Relaxed structures from a DFT study of interstitial H in amorphous In-Ga-Zn oxide (In:Ga:Zn = 3:2:1)

They can include metastable forms and reference structures, such as a clean host or a free molecule. Learned potentials proposed many of the starting structures, and made any amorphous part.

A periodic cell (Ga24HIn36O102Zn12, charge -1), relaxed in r2SCAN:
175
Lattice="13.0886 0 0 0 13.0886 0 0 0 13.0886" pbc="T T T"
O 0.874 5.514 0.029
O 8.298 9.922 0.049
O 5.04 2.834 0.13
O 3.753 5.293 0.287
O 3.024 10.674 0.254
O 10.544 0.389 0.431
Ga 7.607 8.242 0.372
In 12.59 7.298 0.592
O 3.221 8.012 0.601
O 10.766 8.371 0.858
O 0.017 0.869 0.994
O 1.942 3.087 0.976
O 11.45 5.519 1.033
In 7.154 11.487 1.121
O 8.043 4.72 1.206
O 0.484 9.2 1.222
O 5.441 10.302 1.19
Ga 1.755 1.3 1.278
Ga 8.453 2.847 1.335
O 10.258 3.11 1.369
Zn 4.613 6.769 1.363
O 5.699 0.08 1.476
In 3.796 12.175 1.463
Zn 11.551 1.787 1.737
In 4.062 3.764 1.725
O 11.099 11.006 1.692
In 1.077 4.8 1.999
O 7.814 7.573 2.112
Zn 2.099 8.379 2.191
Zn 10.164 12.548 2.263
O 5.459 5.356 2.44
Ga 7.23 5.819 2.498
O 0.694 6.803 2.507
O 2.884 0.655 2.559
In 9.853 8.152 2.734
O 8.404 11.867 2.683
In 10.684 4.584 2.764
In 12.654 10.196 2.802
O 7.757 2.167 2.871
H 2.709 4.651 2.877
Zn 5.997 1.298 3.048
O 12.606 3.794 2.988
Zn 4.949 9.569 2.973
O 4.011 7.893 3.189
O 11.221 0.691 3.331
O 3.758 11.136 3.322
O 4.601 2.679 3.579
O 10.211 6.335 3.641
O 0.57 11.81 3.685
O 1.275 9.145 3.834
O 11.255 9.167 3.947
O 0.871 1.744 3.977
Ga 12.823 0.285 4.058
O 6.303 10.427 4.142
O 7.414 5.338 4.265
Ga 7.753 12.024 4.4
In 2.945 1.51 4.466
O 9.822 3.591 4.508
O 6.098 13.017 4.46
Ga 0.275 3.396 4.63
In 0.673 7.176 4.556
Ga 8.529 2.227 4.655
In 5.721 4.174 4.811
O 8.778 8.329 4.753
In 2.167 10.828 4.765
Ga 3.949 7.188 4.903
Ga 4.848 11.684 4.871
O 8.844 0.393 4.978
O 1.039 5.068 4.984
O 3.944 5.287 5.062
In 8.932 6.268 5.326
O 6.842 2.514 5.404
In 6.982 9.051 5.526
O 3.261 12.786 5.465
O 5.564 7.469 5.721
In 10.258 9.626 5.693
O 4.053 10.26 5.823
O 8.44 10.882 5.761
O 12.478 0.24 5.912
O 2.395 7.437 5.872
O 2.15 2.785 6.019
Ga 2.517 4.648 6.034
O 12.33 3.172 6.129
O 12.74 7.651 6.247
Ga 10.585 3.697 6.292
In 10.37 0.264 6.426
Zn 6.24 1.043 6.443
O 10.44 5.514 6.543
O 1.023 10.532 6.527
O 11.122 11.244 6.63
O 9.495 2.286 6.682
O 5.874 4.612 6.975
O 5.961 12.321 7.047
O 7.864 6.911 7.074
Ga 12.873 11.763 7.108
Ga 6.102 6.424 7.184
In 0.291 1.731 7.262
Ga 11.492 6.84 7.331
In 1.279 8.639 7.314
Zn 3.047 12.759 7.442
O 10.34 8.344 7.461
Zn 4.98 10.386 7.501
O 6.732 9.528 7.553
In 7.806 11.457 7.792
O 4.06 1.28 7.934
O 2.548 4.92 7.857
O 1.146 12.939 7.856
O 9.191 13.013 8.147
O 6.727 1.765 8.334
O 11.646 1.118 8.351
Ga 6.211 3.583 8.502
In 8.277 8.263 8.631
In 8.846 2.082 8.706
Zn 0.713 4.848 8.742
O 12.293 5.987 8.711
O 2.844 8.546 8.724
O 5.418 6.953 8.777
O 3.912 11.384 8.77
O 0.772 2.939 8.935
O 10.541 3.682 8.918
O 12.947 8.72 8.873
In 3.368 6.483 9.035
In 11.146 9.702 9.043
O 9.121 10.223 9
O 12.261 11.499 8.999
In 2.949 2.691 9.073
O 7.89 4.003 9.148
In 5.385 0.111 9.17
O 4.742 3.775 9.572
O 6.857 11.838 9.648
Ga 9.407 4.872 9.711
O 9.403 6.712 9.705
In 10.67 12.743 9.717
Ga 3.274 9.996 9.87
In 0.866 12.489 9.988
O 2.367 0.793 10.097
In 11.821 2.446 10.063
O 1.573 5.967 10.201
In 12.993 7.245 10.301
O 9.79 1.43 10.5
O 7.44 8.703 10.536
O 1.776 10.738 10.614
In 5.844 7.433 10.91
O 12.45 0.543 11.005
O 4.062 6.341 10.993
In 7.969 10.765 11.006
O 4.975 0.918 11.079
O 10.796 9.004 11.056
O 4.428 9.268 11.127
O 2.807 3.143 11.297
Ga 9.979 7.398 11.355
O 9.868 11.678 11.374
Ga 3.239 1.302 11.606
O 9.572 4.555 11.623
O 6.544 5.392 11.563
In 4.71 4.316 11.672
O 11.576 6.47 11.675
O 12.403 3.509 11.762
O 0.837 8.08 11.985
Zn 9.129 0.595 12.189
Zn 1.204 3.732 12.226
In 2.425 6.618 12.244
O 12.579 11.28 12.371
O 7.434 12.486 12.409
Ga 11.261 4.755 12.478
Ga 8.067 5.218 12.494
In 1.196 10.109 12.542
O 8.648 7.007 12.551
In 6.166 1.122 12.752
Ga 12.181 13.027 12.768
O 7.969 2.115 12.854
In 10.691 10.259 12.866
Ga 4.372 9.378 12.997
O 2.729 0.384 13.063
O 5.829 7.896 13.086

A periodic cell (Ga24HIn36O102Zn12, charge -1), relaxed in HSE06:
175
Lattice="13.0886 0 0 0 13.0886 0 0 0 13.0886" pbc="T T T"
O 0.896 5.514 0.047
O 8.286 9.927 0.041
O 5.063 2.849 0.117
O 3.756 5.287 0.26
O 3.005 10.67 0.263
O 10.537 0.348 0.439
Ga 7.603 8.251 0.372
In 12.609 7.295 0.601
O 3.223 8.009 0.584
O 10.778 8.347 0.856
O 0.01 0.852 0.999
O 1.948 3.087 1.01
O 11.48 5.512 1.044
In 7.134 11.493 1.094
O 8.044 4.722 1.203
O 0.48 9.206 1.222
O 5.431 10.314 1.177
Ga 1.74 1.303 1.292
Ga 8.469 2.865 1.33
Zn 4.626 6.778 1.328
O 5.678 0.08 1.444
O 10.276 3.101 1.406
In 3.781 12.179 1.456
Zn 11.508 1.715 1.742
In 4.091 3.785 1.707
O 11.083 10.962 1.691
In 1.107 4.823 2.022
O 7.824 7.578 2.105
Zn 2.102 8.389 2.179
Zn 10.141 12.491 2.27
O 5.482 5.382 2.388
Ga 7.25 5.822 2.505
O 0.702 6.824 2.507
O 2.88 0.652 2.555
In 9.863 8.111 2.721
O 8.358 11.862 2.668
O 7.749 2.165 2.845
In 10.767 4.564 2.785
In 12.643 10.183 2.805
H 2.746 4.689 2.872
Zn 5.987 1.296 3.018
Zn 4.949 9.61 2.97
O 12.687 3.842 3.073
O 4.024 7.933 3.182
O 11.192 0.632 3.346
O 3.743 11.161 3.323
O 4.618 2.699 3.555
O 10.122 6.282 3.604
O 0.515 11.789 3.74
O 1.275 9.167 3.823
O 11.241 9.136 3.932
O 0.856 1.702 3.991
Ga 12.796 0.281 4.097
O 6.294 10.444 4.167
O 7.398 5.338 4.274
In 2.946 1.522 4.432
Ga 7.71 11.999 4.386
O 6.074 13.027 4.45
O 9.842 3.539 4.475
Ga 8.517 2.22 4.6
In 0.704 7.214 4.556
Ga 0.419 3.403 4.698
In 5.723 4.171 4.825
O 8.777 8.312 4.77
In 2.151 10.836 4.768
Ga 3.98 7.249 4.895
Ga 4.813 11.719 4.869
O 8.78 0.393 4.973
O 1.055 5.159 5
O 4.001 5.355 5.038
In 8.915 6.261 5.337
O 6.867 2.535 5.401
In 7 9.067 5.525
O 3.248 12.823 5.465
O 5.585 7.508 5.737
In 10.261 9.595 5.686
O 8.452 10.884 5.747
O 2.174 2.922 5.831
O 4.032 10.305 5.824
O 2.424 7.503 5.856
O 12.414 0.263 5.954
Ga 2.559 4.763 6.004
O 12.385 3.192 6.147
Ga 10.622 3.671 6.211
O 12.756 7.664 6.243
In 10.309 0.204 6.37
Zn 6.313 1.032 6.424
O 10.458 5.489 6.495
O 1.021 10.542 6.537
O 11.121 11.233 6.565
O 9.572 2.26 6.693
O 5.871 4.617 6.986
O 5.99 12.326 7.05
O 7.87 6.888 7.097
Ga 12.849 11.756 7.099
Ga 6.099 6.432 7.187
In 0.188 1.721 7.34
Ga 11.509 6.816 7.302
In 1.27 8.652 7.32
Zn 3.024 12.768 7.449
O 10.36 8.323 7.452
O 6.747 9.533 7.541
Zn 4.99 10.404 7.488
O 2.563 5.032 7.812
In 7.817 11.44 7.791
O 1.111 12.946 7.857
O 4.043 1.266 7.977
O 9.206 12.996 8.125
O 6.747 1.761 8.319
O 11.642 1.136 8.474
Ga 6.21 3.572 8.502
In 8.278 8.253 8.632
In 8.875 2.088 8.688
Zn 0.753 4.856 8.702
O 12.319 5.987 8.684
O 2.826 8.57 8.727
O 5.411 6.964 8.775
O 3.92 11.387 8.768
O 0.858 2.951 8.888
O 12.95 8.71 8.893
O 10.532 3.674 9.007
In 3.363 6.528 9.037
O 9.133 10.198 8.978
O 12.223 11.486 8.977
In 2.955 2.643 9.13
In 11.148 9.668 9.055
In 5.407 0.108 9.159
O 7.888 3.983 9.152
O 4.744 3.737 9.583
O 6.875 11.836 9.638
Ga 9.38 4.864 9.746
O 9.386 6.702 9.721
In 10.644 12.72 9.721
Ga 3.261 10.018 9.87
In 0.828 12.482 9.981
O 2.327 0.769 10.132
In 11.748 2.42 10.165
O 1.582 5.973 10.203
In 13 7.219 10.296
O 9.75 1.393 10.504
O 7.418 8.713 10.513
O 1.761 10.753 10.618
In 5.836 7.441 10.905
O 12.429 0.506 11.039
O 4.062 6.35 10.983
In 7.964 10.754 10.998
O 4.968 0.881 11.081
O 10.779 8.992 11.058
O 4.411 9.284 11.125
O 2.815 3.11 11.322
Ga 9.983 7.381 11.36
O 9.858 11.645 11.365
Ga 3.236 1.265 11.618
O 6.538 5.405 11.564
In 4.712 4.318 11.66
O 9.565 4.572 11.659
O 11.582 6.461 11.669
O 12.404 3.502 11.795
O 0.83 8.067 11.987
Zn 9.115 0.569 12.201
In 2.426 6.615 12.235
Zn 1.219 3.723 12.263
O 12.566 11.244 12.395
O 7.418 12.48 12.395
Ga 11.269 4.765 12.49
Ga 8.053 5.241 12.506
O 8.64 7.022 12.548
In 1.19 10.093 12.537
In 6.165 1.131 12.739
Ga 12.179 12.986 12.79
O 7.973 2.091 12.878
In 10.685 10.231 12.865
Ga 4.359 9.387 12.989
O 2.72 0.382 13.085
O 5.832 7.918 13.069

A periodic cell (Ga24HIn36O102Zn12, charge -1), relaxed in r2SCAN:
175
Lattice="13.0886 0 0 0 13.0886 0 0 0 13.0886" pbc="T T T"
O 8.327 9.951 0.029
O 3.077 10.76 0.157
Ga 7.616 8.287 0.347
O 10.579 0.518 0.443
O 2.783 0.62 0.445
O 3.856 5.253 0.364
In 12.619 7.317 0.524
O 3.258 8.063 0.604
O 10.839 8.453 0.888
O 0.109 1.133 0.991
O 11.64 5.524 1.111
In 7.204 11.527 1.088
Ga 8.556 2.876 1.216
O 10.359 3.287 1.151
O 8.027 4.732 1.2
O 0.537 9.17 1.168
O 5.463 10.359 1.168
O 5.776 0.103 1.397
Zn 4.65 6.816 1.382
O 11.343 11.21 1.506
In 3.885 12.179 1.473
In 4.508 3.635 1.706
Ga 1.745 1.502 1.792
Zn 11.596 1.92 1.811
O 2.322 3.251 1.867
In 0.911 4.736 1.91
O 7.848 7.638 2.099
Zn 2.146 8.371 2.215
Zn 10.195 12.585 2.207
O 5.527 5.482 2.448
Ga 7.295 5.884 2.52
O 0.863 6.727 2.473
H 3.989 1.456 2.651
O 8.075 1.981 2.713
In 9.848 8.211 2.729
In 12.685 10.191 2.738
O 8.493 11.789 2.653
In 10.701 4.621 2.788
O 3.291 0.814 2.927
Zn 6.165 1.492 2.949
O 12.55 3.639 3.012
Zn 4.98 9.663 2.965
O 4.03 8.016 3.177
O 11.244 0.704 3.316
O 3.749 11.195 3.331
O 10.227 6.391 3.626
O 0.637 11.779 3.643
O 0.965 1.584 3.764
O 1.204 9.097 3.807
O 11.139 9.405 3.866
Ga 12.815 0.201 4.059
O 6.343 10.51 4.117
O 7.459 5.374 4.273
Ga 7.746 12.038 4.332
O 6.078 13.081 4.342
O 9.82 3.61 4.435
Ga 8.598 2.201 4.556
In 0.837 7.015 4.553
Ga 0.332 3.259 4.662
O 1.307 4.87 4.696
In 5.704 4.259 4.833
O 8.796 8.361 4.762
In 2.176 10.703 4.781
Ga 4.004 7.383 4.926
Ga 4.879 11.717 4.949
O 8.851 0.371 4.956
In 2.859 1.383 4.963
O 4.022 5.546 4.984
O 6.835 2.495 5.076
O 4.025 3.022 5.289
In 8.936 6.327 5.338
In 7.013 9.125 5.498
O 3.171 12.568 5.632
O 5.638 7.567 5.742
In 10.25 9.677 5.699
O 4.121 10.123 5.721
O 8.432 10.909 5.747
Ga 2.795 4.394 5.827
O 2.418 7.632 5.825
O 12.504 0.2 5.905
O 1.616 2.618 6.113
O 12.218 3.16 6.071
Ga 10.511 3.716 6.243
O 12.775 7.516 6.176
Zn 6.269 1.068 6.255
In 10.354 0.271 6.426
O 10.415 5.526 6.523
O 9.388 2.315 6.606
O 1.043 10.527 6.608
O 11.112 11.263 6.681
O 5.882 12.304 6.881
O 5.936 4.665 6.959
O 7.897 6.907 7.124
Ga 6.124 6.477 7.181
Ga 12.857 11.742 7.197
In 0.152 1.712 7.334
Ga 11.498 6.828 7.317
In 1.23 8.576 7.324
O 10.363 8.351 7.44
Zn 4.944 10.243 7.45
O 2.465 4.96 7.587
O 6.742 9.53 7.551
Zn 2.852 12.49 7.591
In 7.742 11.468 7.746
O 3.774 1.085 8.084
O 1.019 12.92 8.06
O 9.092 13.031 8.101
O 6.56 1.77 8.168
O 11.482 1.105 8.294
Zn 0.712 4.767 8.443
Ga 6.073 3.586 8.463
In 8.717 2.075 8.634
In 8.283 8.277 8.644
O 12.282 5.879 8.651
O 3.882 11.192 8.728
O 5.373 6.914 8.775
O 2.747 8.333 8.772
O 10.385 3.669 8.885
O 12.87 8.561 8.86
O 0.667 2.907 9.03
In 3.357 6.251 8.973
O 9.107 10.246 8.995
In 5.287 0.059 9.128
In 11.132 9.652 9.076
O 12.186 11.451 9.077
O 7.737 3.935 9.229
In 2.776 2.425 9.313
O 4.547 3.788 9.478
O 6.815 11.86 9.598
Ga 9.273 4.843 9.732
O 9.379 6.692 9.721
In 10.584 12.733 9.688
Ga 3.215 9.826 9.834
In 11.654 2.458 10.062
O 1.504 5.641 10.194
In 0.731 12.408 10.218
In 13.02 7.06 10.28
O 9.656 1.418 10.437
O 7.412 8.717 10.529
O 1.724 10.591 10.536
O 2.183 0.732 10.559
In 5.789 7.453 10.878
O 12.272 0.611 11.006
O 3.986 6.331 10.965
In 7.967 10.777 10.966
O 4.841 0.741 11.083
O 10.784 8.991 11.084
O 4.416 9.222 11.108
O 2.71 3.173 11.375
Ga 9.991 7.362 11.362
O 9.881 11.671 11.376
Zn 1.031 4.109 11.546
O 6.482 5.429 11.543
In 4.638 4.338 11.601
O 9.495 4.577 11.649
O 12.278 3.562 11.705
O 11.565 6.428 11.731
Ga 3.251 1.387 11.937
O 0.884 7.999 11.924
Zn 9.171 0.621 12.18
O 12.783 11.463 12.258
O 7.495 12.488 12.346
In 2.498 6.604 12.357
Ga 7.991 5.262 12.493
In 1.254 10.071 12.507
In 6.202 1.08 12.611
Ga 11.146 4.673 12.616
O 8.657 7.021 12.575
Ga 12.254 0.075 12.835
O 7.956 2.157 12.774
In 10.751 10.311 12.816
O 4.868 2.678 12.888
O 0.928 5.444 13.04
Ga 4.406 9.421 12.973
O 5.842 7.942 13.062

A periodic cell (Ga24HIn36O102Zn12, charge -1), relaxed in HSE06:
175
Lattice="13.0886 0 0 0 13.0886 0 0 0 13.0886" pbc="T T T"
O 8.297 9.954 0.025
O 3.045 10.745 0.16
O 3.841 5.244 0.345
Ga 7.603 8.289 0.345
O 10.603 0.469 0.434
O 2.781 0.628 0.427
In 12.613 7.312 0.515
O 3.253 8.056 0.596
O 10.825 8.416 0.87
O 0.111 1.122 0.979
O 11.643 5.509 1.093
O 5.442 10.364 1.143
In 7.182 11.525 1.084
Ga 8.542 2.887 1.231
O 10.348 3.26 1.194
O 8.03 4.738 1.2
O 0.515 9.153 1.173
Zn 4.661 6.808 1.339
O 5.745 0.089 1.387
In 3.863 12.178 1.434
O 11.25 11.103 1.577
In 4.516 3.641 1.7
Ga 1.739 1.516 1.771
Zn 11.571 1.872 1.785
O 2.311 3.259 1.857
In 0.912 4.742 1.897
O 7.845 7.64 2.091
Zn 2.139 8.358 2.211
Zn 10.187 12.553 2.215
O 5.542 5.492 2.4
Ga 7.302 5.883 2.531
O 0.868 6.712 2.493
H 3.952 1.452 2.619
O 8.443 11.831 2.649
O 8.028 2.004 2.724
In 9.85 8.189 2.714
In 10.714 4.606 2.783
In 12.669 10.158 2.76
O 3.263 0.817 2.904
Zn 6.13 1.488 2.943
Zn 4.971 9.656 2.937
O 12.573 3.69 3.036
O 4.027 8.015 3.182
O 11.245 0.681 3.303
O 3.718 11.196 3.289
O 10.112 6.346 3.577
O 0.595 11.757 3.667
O 0.95 1.591 3.76
O 1.21 9.097 3.805
O 11.151 9.318 3.889
Ga 12.81 0.206 4.063
O 6.326 10.507 4.1
O 7.428 5.376 4.291
Ga 7.733 12.049 4.342
O 9.823 3.575 4.419
O 6.061 13.075 4.373
Ga 8.583 2.191 4.547
In 0.875 7.011 4.56
Ga 0.35 3.279 4.671
O 1.338 4.878 4.73
O 8.777 8.364 4.772
In 2.157 10.705 4.78
Ga 4.828 11.721 4.841
In 2.849 1.408 4.931
In 5.718 4.236 4.891
Ga 4.022 7.377 4.923
O 8.848 0.377 4.965
O 4.062 5.545 5.014
O 6.85 2.491 5.136
O 4.021 3.024 5.304
In 8.903 6.34 5.344
In 7.006 9.151 5.495
O 3.17 12.601 5.597
In 10.236 9.675 5.692
O 4.115 10.186 5.707
O 8.422 10.918 5.741
Ga 2.815 4.407 5.846
O 2.439 7.649 5.822
O 5.641 7.594 5.756
O 12.484 0.222 5.906
O 1.616 2.607 6.109
O 12.235 3.187 6.075
Ga 10.519 3.713 6.198
O 12.809 7.482 6.175
Zn 6.283 1.067 6.308
In 10.348 0.274 6.432
O 10.407 5.526 6.484
O 9.431 2.312 6.637
O 1.019 10.514 6.587
O 11.109 11.276 6.628
O 5.952 4.675 6.998
O 5.928 12.343 6.995
O 7.892 6.911 7.145
Ga 6.115 6.495 7.192
Ga 12.847 11.743 7.17
In 0.153 1.718 7.327
Ga 11.501 6.817 7.289
In 1.219 8.578 7.314
O 10.391 8.352 7.418
Zn 4.98 10.35 7.423
O 6.755 9.552 7.537
O 2.487 4.978 7.602
Zn 2.889 12.529 7.572
In 7.771 11.468 7.773
O 1.029 12.913 8.022
O 3.815 1.091 8.113
O 9.123 13.026 8.116
O 6.606 1.786 8.219
O 11.514 1.105 8.321
Zn 0.721 4.763 8.443
Ga 6.105 3.594 8.499
O 12.299 5.897 8.63
In 8.278 8.282 8.647
In 8.758 2.09 8.655
O 3.865 11.196 8.726
O 5.349 6.927 8.776
O 2.705 8.342 8.781
O 10.408 3.669 8.941
O 12.877 8.57 8.867
O 0.703 2.9 9.015
In 3.338 6.29 8.979
O 9.125 10.22 8.985
O 12.181 11.446 9.048
In 5.336 0.069 9.146
In 11.139 9.638 9.08
O 7.77 3.942 9.248
In 2.801 2.426 9.314
O 4.577 3.757 9.508
O 6.842 11.847 9.627
O 9.384 6.701 9.728
In 10.599 12.722 9.694
Ga 9.293 4.854 9.753
Ga 3.194 9.841 9.825
In 11.676 2.437 10.07
In 0.761 12.419 10.149
O 1.496 5.652 10.197
In 13.024 7.065 10.267
O 9.69 1.402 10.446
O 2.198 0.732 10.538
O 7.391 8.722 10.511
O 1.712 10.616 10.554
In 5.776 7.46 10.871
O 12.317 0.574 10.997
O 3.976 6.331 10.96
In 7.973 10.768 10.983
O 4.857 0.722 11.102
O 10.783 8.994 11.087
O 4.385 9.22 11.1
O 2.718 3.16 11.371
Ga 9.992 7.371 11.367
O 9.882 11.65 11.364
Zn 1.045 4.112 11.545
In 4.641 4.341 11.602
O 6.475 5.444 11.555
O 12.287 3.555 11.699
O 9.499 4.599 11.67
O 11.572 6.435 11.713
Ga 3.261 1.379 11.918
O 0.877 7.998 11.923
Zn 9.174 0.611 12.189
O 12.729 11.413 12.333
In 2.495 6.608 12.35
O 7.499 12.492 12.365
Ga 7.987 5.28 12.501
In 1.228 10.063 12.51
In 6.207 1.084 12.625
Ga 11.167 4.694 12.584
O 8.645 7.036 12.562
Ga 12.274 0.062 12.816
O 7.964 2.138 12.798
In 10.759 10.304 12.822
O 4.895 2.693 12.882
O 0.931 5.454 13.039
O 5.835 7.955 13.043
Ga 4.383 9.42 12.958

A periodic cell (Ga24HIn36O102Zn12, charge -1), relaxed in r2SCAN:
175
Lattice="13.0886 0 0 0 13.0886 0 0 0 13.0886" pbc="T T T"
O 8.302 9.895 0.045
O 3.06 1.107 0.103
O 5.006 2.804 0.128
H 3.786 1.819 0.177
O 3.032 10.852 0.158
O 3.658 5.239 0.3
O 10.749 0.472 0.391
Ga 7.582 8.227 0.366
O 3.196 8.084 0.508
In 12.589 7.281 0.585
O 0.311 2.699 0.658
O 0.653 13.081 0.845
O 10.772 8.333 0.881
O 11.585 5.374 1.052
O 5.479 10.23 1.131
In 7.123 11.483 1.12
O 7.993 4.68 1.177
Zn 4.607 6.825 1.206
O 0.505 9.188 1.234
Ga 8.422 2.805 1.333
Ga 1.612 1.527 1.353
O 10.214 3.086 1.367
O 5.59 0.059 1.463
Zn 11.754 1.917 1.482
In 3.582 12.308 1.525
O 11.09 11.019 1.679
In 4.233 3.852 1.812
In 0.743 4.582 1.778
O 7.817 7.586 2.108
Zn 2.11 8.341 2.17
Zn 10.296 12.663 2.222
O 2.3 3.267 2.328
O 5.465 5.497 2.313
O 0.798 6.644 2.437
Ga 7.241 5.833 2.476
O 8.459 11.99 2.588
O 2.581 0.635 2.691
In 9.849 8.155 2.745
In 10.582 4.493 2.818
In 12.667 10.241 2.785
O 7.809 2.181 2.928
Zn 4.963 9.629 2.912
Zn 6.102 1.243 2.988
O 11.547 0.808 3.114
O 3.997 7.975 3.103
O 12.48 3.735 3.161
O 3.768 11.178 3.306
O 4.815 2.666 3.545
O 10.177 6.305 3.586
O 1.261 9.101 3.823
O 0.555 11.775 3.834
O 11.255 9.197 3.928
O 6.351 10.454 4.072
Ga 12.916 0.31 4.173
O 7.369 5.333 4.239
Ga 7.844 12.027 4.33
In 3.045 1.675 4.438
In 0.715 7.087 4.486
O 6.196 13.016 4.456
Ga 8.603 2.237 4.722
O 9.789 3.668 4.675
O 0.904 1.759 4.82
Ga 0.116 3.475 4.772
O 4.044 5.369 4.81
Ga 3.997 7.254 4.792
O 8.803 8.282 4.761
In 2.187 10.784 4.76
O 8.988 0.376 4.891
In 5.758 4.103 4.887
Ga 4.872 11.733 4.856
O 1.136 4.981 4.997
In 8.942 6.175 5.309
In 7.013 9.065 5.449
O 6.94 2.515 5.525
O 3.367 12.869 5.451
O 5.559 7.539 5.702
In 10.286 9.568 5.701
O 8.492 10.9 5.727
O 2.436 7.381 5.793
O 4.077 10.268 5.762
Ga 2.712 4.773 5.924
O 12.33 0.06 5.968
O 3.124 2.961 6.154
O 12.76 7.555 6.187
O 12.286 3.256 6.336
Zn 6.342 0.962 6.383
In 10.303 0.145 6.511
O 10.422 5.537 6.589
O 1.087 10.515 6.577
O 9.455 2.185 6.732
Ga 10.528 3.693 6.663
O 11.123 11.043 6.876
O 5.808 4.657 6.979
O 5.949 12.313 7.046
O 7.853 6.851 7.057
In 0.18 1.61 7.22
Ga 6.074 6.479 7.158
Ga 12.886 11.668 7.235
In 1.262 8.568 7.259
Ga 11.511 6.836 7.354
Zn 3.01 12.636 7.362
O 10.321 8.3 7.463
O 6.733 9.489 7.488
Zn 4.948 10.266 7.47
O 2.543 5.057 7.755
In 7.77 11.386 7.794
O 1.137 12.922 7.912
O 9.148 12.93 8.22
O 6.578 1.745 8.331
O 3.722 1.035 8.387
O 11.584 1.074 8.377
In 3.072 2.965 8.45
Ga 6.197 3.61 8.484
In 8.285 8.219 8.597
In 8.701 1.951 8.716
O 0.949 2.874 8.716
Zn 0.675 4.778 8.744
O 12.248 5.914 8.732
O 2.836 8.533 8.653
O 3.896 11.294 8.713
O 10.461 3.669 8.751
O 5.4 6.973 8.768
O 12.876 8.611 8.788
In 3.348 6.511 9.039
In 11.14 9.727 8.983
O 9.082 10.185 9.007
O 12.338 11.487 9.117
In 5.344 0.011 9.187
O 7.862 3.921 9.162
O 4.692 3.831 9.492
O 6.816 11.761 9.645
Ga 9.371 4.834 9.676
O 9.36 6.659 9.687
Ga 3.233 9.954 9.841
In 10.717 12.682 9.811
In 11.644 2.384 10.034
O 1.549 5.971 10.139
In 1.047 12.621 10.101
In 12.941 7.204 10.297
O 9.72 1.411 10.493
O 7.44 8.638 10.514
O 1.74 10.672 10.583
In 5.832 7.379 10.902
O 12.411 0.549 11.022
O 4.028 6.305 10.996
O 10.68 9.019 11.008
In 7.951 10.705 10.999
O 4.765 0.782 11.068
O 4.416 9.254 11.086
Ga 2.904 1.127 11.216
O 2.674 3.031 11.187
Ga 9.888 7.412 11.318
O 12.294 3.76 11.354
O 9.786 11.715 11.437
O 6.455 5.293 11.549
In 4.556 4.236 11.631
O 9.524 4.522 11.589
O 11.496 6.532 11.718
Zn 1.03 3.629 11.995
O 0.785 8.059 11.983
Zn 9.164 0.528 12.25
In 2.379 6.6 12.225
O 12.467 11.128 12.231
Ga 11.224 4.791 12.427
O 7.353 12.429 12.383
Ga 7.997 5.176 12.46
O 8.599 6.961 12.544
In 1.163 10.123 12.537
In 6.071 1.031 12.67
Ga 12.355 12.891 12.788
O 7.918 1.967 12.91
O 0.853 5.414 12.948
Ga 4.339 9.47 12.936
In 10.645 10.213 12.868
O 5.827 7.871 13.026
